Relaxed point defects in Cu2CdGeTeS3 (Cm)

Each is one defect in a periodic cell, named by the atoms that it adds and removes. Nearby atoms may have rearranged, and its site needn't be the most stable one. Unless it was free, the lattice is the bulk crystal's, which may come from another functional.

Cd in place of one S atom (Cd7Cu12Ge6S17Te6, charge -3, atomic moments summing to 0.7 μB), loosely relaxed in r2SCAN:
48
Lattice="3.8807 -7.9938 -5.4292 4.1509 -7.9938 5.4243 -8.0316 -7.9938 0.0049" pbc="T T T"
Cd -2.222 -13.751 -4.778
S 1.87 -9.73 -4.18
Cd -1.996 -15.857 -3.231
Ge -2.55 -11.729 -3.054
Cd 1.963 -11.97 -2.888
Ge 1.882 -7.915 -2.83
S 0.017 -16.01 -1.542
S 4.119 -12.088 -1.498
Te -0.387 -11.944 -1.493
Te -0.054 -19.991 -1.411
S 0.105 -7.927 -1.438
Te -0.586 -4.015 -1.4
Te 3.903 -16.153 -1.293
S -4.071 -11.849 -1.299
Te -4.204 -8.113 -1.282
Te 3.945 -7.925 -1.312
Cu -0.506 -22.256 -0.341
Cu 0.011 -14.181 -0.173
Cu 4.187 -10.246 -0.178
Cu 4.08 -13.877 -0.078
Cu -0.006 -9.796 -0.105
Cu -3.423 -6.062 -0.135
Cu 0.007 -17.748 -0.049
Cu -3.89 -13.7 0.011
Cu 0.155 -6.136 -0.032
Cu -0.047 -1.935 0.02
Cu -3.983 -10.181 0.243
Cu 3.941 -18.127 0.413
S 2.118 -10.075 0.805
S 2.015 -13.693 0.866
S -1.973 -17.945 1.054
S -1.89 -13.933 1.086
S 2.101 -5.818 1.097
S 5.968 -14.076 1.225
S -6.092 -10.25 1.171
S -1.945 -9.83 1.192
S 1.874 -17.683 1.274
S -1.742 -6.238 1.27
Ge 1.485 -11.818 2.217
Cd 2.173 -8.078 2.347
Ge -2.118 -15.941 2.429
Ge 1.991 -4.046 2.515
Cd 2.148 -15.53 2.564
Cd -1.313 -11.957 2.597
Ge -2.012 -8.053 2.605
Cd 6.01 -11.884 2.704
S 4.089 -8.144 4.022
S -0.283 -12.166 4.93
